Relaxed structures: Fm-3m NaCl(100) on P-4m2 AlGaAs2(112) [zincblende (110)]

6 cells of NaCl(100) on 2 of AlGaAs2(112), with [011] along [11-1]; the film is strained by +2.0% and −4.0% in the plane and +0.6% along its normal. The learned potential PET-MAD placed the film on the substrate, for up to three pairs of terminations. DFT then relaxed up to 6 Å on each side of the interface, with the rest of the substrate held and the rest of the film rigid, and the same atoms of each slab alone.

The interface (22 Al, 44 As, 42 Cl, 22 Ga and 42 Na atoms), relaxed in r2SCAN+rVV10:
172
Lattice="0 8.0066 0 -11.3021 0 0 0 0 53.76" pbc="T T F"
As -7.258 1.961 6.822
As -1.607 1.961 6.822
As -7.23 5.956 6.832
As -1.579 5.956 6.832
Ga -6.07 3.949 7.508
Ga -0.419 3.949 7.508
Al -6.07 7.971 7.496
Al -0.419 7.971 7.496
Ga -8.463 1.949 8.981
Ga -2.812 1.949 8.981
Al -8.463 5.964 8.956
Al -2.811 5.964 8.956
As -9.878 3.96 9.08
As -4.227 3.96 9.08
As -9.885 7.957 9.066
As -4.234 7.957 9.066
As -7.082 1.963 11.048
As -1.431 1.963 11.048
As -7.097 5.951 11.029
As -1.446 5.951 11.029
Al -5.661 3.962 11.076
Al -0.01 3.962 11.076
Ga -5.672 7.954 11.074
Ga -0.021 7.954 11.074
Al -8.477 1.95 13.057
Al -2.825 1.95 13.057
As -9.889 3.95 13.055
As -4.238 3.95 13.055
Ga -8.477 5.953 13.057
Ga -2.825 5.953 13.057
As -9.889 7.957 13.059
As -4.238 7.957 13.059
As -7.064 1.955 15.056
As -1.413 1.955 15.056
Ga -5.651 3.959 15.058
Ga 0 3.959 15.058
As -7.064 5.963 15.06
As -1.413 5.963 15.06
Al -5.651 7.962 15.058
Al 0 7.962 15.058
Ga -8.477 1.965 17.06
Ga -2.825 1.965 17.06
As -9.889 3.969 17.062
As -4.238 3.969 17.062
Al -8.477 5.968 17.06
Al -2.825 5.968 17.06
As -9.889 7.968 17.058
As -4.238 7.968 17.058
As -7.064 1.974 19.064
As -1.413 1.974 19.064
Al -5.651 3.974 19.062
Al 0 3.974 19.062
As -7.064 5.973 19.06
As -1.413 5.973 19.06
Ga -5.651 7.977 19.062
Ga 0 7.977 19.062
Al -8.477 1.98 21.063
Al -2.825 1.98 21.063
As -9.889 3.979 21.061
As -4.238 3.979 21.061
Ga -8.477 5.983 21.063
Ga -2.825 5.983 21.063
As -9.889 7.987 21.065
As -4.238 7.987 21.065
Ga -0.019 3.979 23.049
Al -0.033 7.976 23.033
As -7.059 1.97 23.061
As -1.433 1.979 23.071
Ga -5.638 3.979 23.093
As -7.067 5.982 23.067
As -1.441 5.973 23.079
Al -5.638 7.976 23.062
Ga -8.504 1.986 25.05
As -9.917 3.974 25.047
As -9.902 7.975 25.016
As -4.16 7.974 25.05
Ga -2.784 2.011 25.134
Al -8.498 5.961 25.065
As -4.245 3.977 25.152
Al -2.774 5.937 25.155
Ga -6.016 7.983 26.581
Ga -0.387 7.984 26.64
Al -5.93 3.965 26.948
Al -0.094 3.963 26.987
As -7.257 1.942 27.125
As -7.237 6.002 27.123
As -1.546 1.994 27.26
As -1.521 5.952 27.26
Cl -9.969 3.957 28.844
Cl -5.308 3.959 29.267
Na -3.507 1.905 29.775
Na -3.509 6.023 29.78
Na -7.487 6.164 29.948
Na -7.496 1.766 29.953
Na -0.093 1.924 30.117
Na -0.096 6.003 30.1
Cl -9.483 7.965 30.134
Cl -5.465 7.972 30.055
Cl -1.864 3.963 30.416
Cl -1.833 7.968 30.436
Cl -7.491 2.027 32.747
Cl -7.489 5.898 32.744
Na -5.562 7.967 32.836
Na -9.389 7.964 32.882
Cl -11.211 1.988 32.972
Cl -3.76 1.974 32.974
Na -5.551 3.962 32.988
Na -1.867 3.963 33.025
Cl -11.213 5.937 32.97
Cl -3.761 5.952 32.971
Na -1.862 7.965 33.036
Na -9.394 3.964 33.065
Na -11.255 1.961 35.746
Na -7.488 1.961 35.746
Na -3.72 1.961 35.746
Cl -9.371 3.962 35.746
Cl -5.604 3.962 35.746
Cl -1.837 3.962 35.746
Na -11.255 5.964 35.746
Na -7.488 5.964 35.746
Na -3.72 5.964 35.746
Cl -9.371 7.965 35.746
Cl -5.604 7.965 35.746
Cl -1.837 7.965 35.746
Cl -11.255 1.961 38.538
Cl -7.488 1.961 38.538
Cl -3.72 1.961 38.538
Na -9.371 3.962 38.538
Na -5.604 3.962 38.538
Na -1.837 3.962 38.538
Cl -11.255 5.964 38.538
Cl -7.488 5.964 38.538
Cl -3.72 5.964 38.538
Na -9.371 7.965 38.538
Na -5.604 7.965 38.538
Na -1.837 7.965 38.538
Na -11.255 1.961 41.329
Na -7.488 1.961 41.329
Na -3.72 1.961 41.329
Cl -9.371 3.962 41.329
Cl -5.604 3.962 41.329
Cl -1.837 3.962 41.329
Na -11.255 5.964 41.329
Na -7.488 5.964 41.329
Na -3.72 5.964 41.329
Cl -9.371 7.965 41.329
Cl -5.604 7.965 41.329
Cl -1.837 7.965 41.329
Cl -11.251 1.96 44.107
Cl -7.484 1.96 44.107
Cl -3.716 1.96 44.107
Na -9.36 3.966 44.137
Na -5.593 3.966 44.137
Na -1.825 3.966 44.137
Cl -11.251 5.963 44.107
Cl -7.484 5.963 44.107
Cl -3.716 5.963 44.107
Na -9.36 7.969 44.137
Na -5.593 7.969 44.137
Na -1.825 7.969 44.137
Na -11.251 1.958 46.854
Na -7.484 1.958 46.854
Na -3.716 1.958 46.854
Na -11.251 5.962 46.854
Na -7.484 5.962 46.854
Na -3.716 5.962 46.854
Cl -9.368 3.959 46.964
Cl -5.601 3.959 46.964
Cl -1.833 3.959 46.964
Cl -9.368 7.962 46.964
Cl -5.601 7.962 46.964
Cl -1.833 7.962 46.964

The strained slab of Fm-3m NaCl(100) alone (42 Cl and 42 Na atoms), relaxed in r2SCAN+rVV10:
84
Lattice="0 8.0066 0 -11.3021 0 0 0 0 30.24" pbc="T T F"
Cl -9.37 3.957 6.698
Cl -5.602 3.956 6.699
Cl -1.836 3.956 6.703
Cl -9.372 7.959 6.701
Cl -5.602 7.96 6.697
Cl -1.832 7.959 6.701
Na -11.252 1.952 6.817
Na -7.488 1.958 6.808
Na -3.72 1.954 6.807
Na -11.253 5.961 6.814
Na -7.487 5.956 6.807
Na -3.719 5.959 6.808
Cl -7.487 1.957 9.547
Cl -3.722 1.956 9.548
Na -9.372 3.958 9.517
Na -5.604 3.957 9.513
Na -1.838 3.958 9.512
Cl -7.487 5.958 9.547
Cl -3.722 5.959 9.548
Na -9.368 7.96 9.512
Na -5.607 7.961 9.508
Na -1.838 7.961 9.52
Cl -11.255 1.955 9.553
Cl -11.256 5.96 9.552
Na -11.256 1.959 12.325
Na -7.488 1.959 12.325
Na -3.721 1.959 12.325
Cl -9.372 3.961 12.325
Cl -5.605 3.961 12.325
Cl -1.837 3.961 12.325
Na -11.256 5.962 12.325
Na -7.488 5.962 12.325
Na -3.721 5.962 12.325
Cl -9.372 7.964 12.325
Cl -5.605 7.964 12.325
Cl -1.837 7.964 12.325
Cl -11.256 1.959 15.117
Cl -7.488 1.959 15.117
Cl -3.721 1.959 15.117
Na -9.372 3.961 15.117
Na -5.605 3.961 15.117
Na -1.837 3.961 15.117
Cl -11.256 5.962 15.117
Cl -7.488 5.962 15.117
Cl -3.721 5.962 15.117
Na -9.372 7.964 15.117
Na -5.605 7.964 15.117
Na -1.837 7.964 15.117
Na -11.256 1.959 17.908
Na -7.488 1.959 17.908
Na -3.721 1.959 17.908
Cl -9.372 3.961 17.908
Cl -5.605 3.961 17.908
Cl -1.837 3.961 17.908
Na -11.256 5.962 17.908
Na -7.488 5.962 17.908
Na -3.721 5.962 17.908
Cl -9.372 7.964 17.908
Cl -5.605 7.964 17.908
Cl -1.837 7.964 17.908
Cl -11.252 1.958 20.686
Cl -7.484 1.958 20.686
Cl -3.717 1.958 20.686
Na -9.361 3.964 20.716
Na -5.594 3.964 20.716
Na -1.826 3.964 20.716
Cl -11.252 5.961 20.686
Cl -7.484 5.961 20.686
Cl -3.717 5.961 20.686
Na -9.361 7.968 20.716
Na -5.594 7.968 20.716
Na -1.826 7.968 20.716
Na -11.252 1.957 23.433
Na -7.485 1.957 23.433
Na -3.717 1.957 23.433
Na -11.252 5.96 23.433
Na -7.485 5.96 23.433
Na -3.717 5.96 23.433
Cl -9.369 3.957 23.543
Cl -5.601 3.957 23.543
Cl -1.834 3.957 23.543
Cl -9.369 7.96 23.543
Cl -5.601 7.96 23.543
Cl -1.834 7.96 23.543
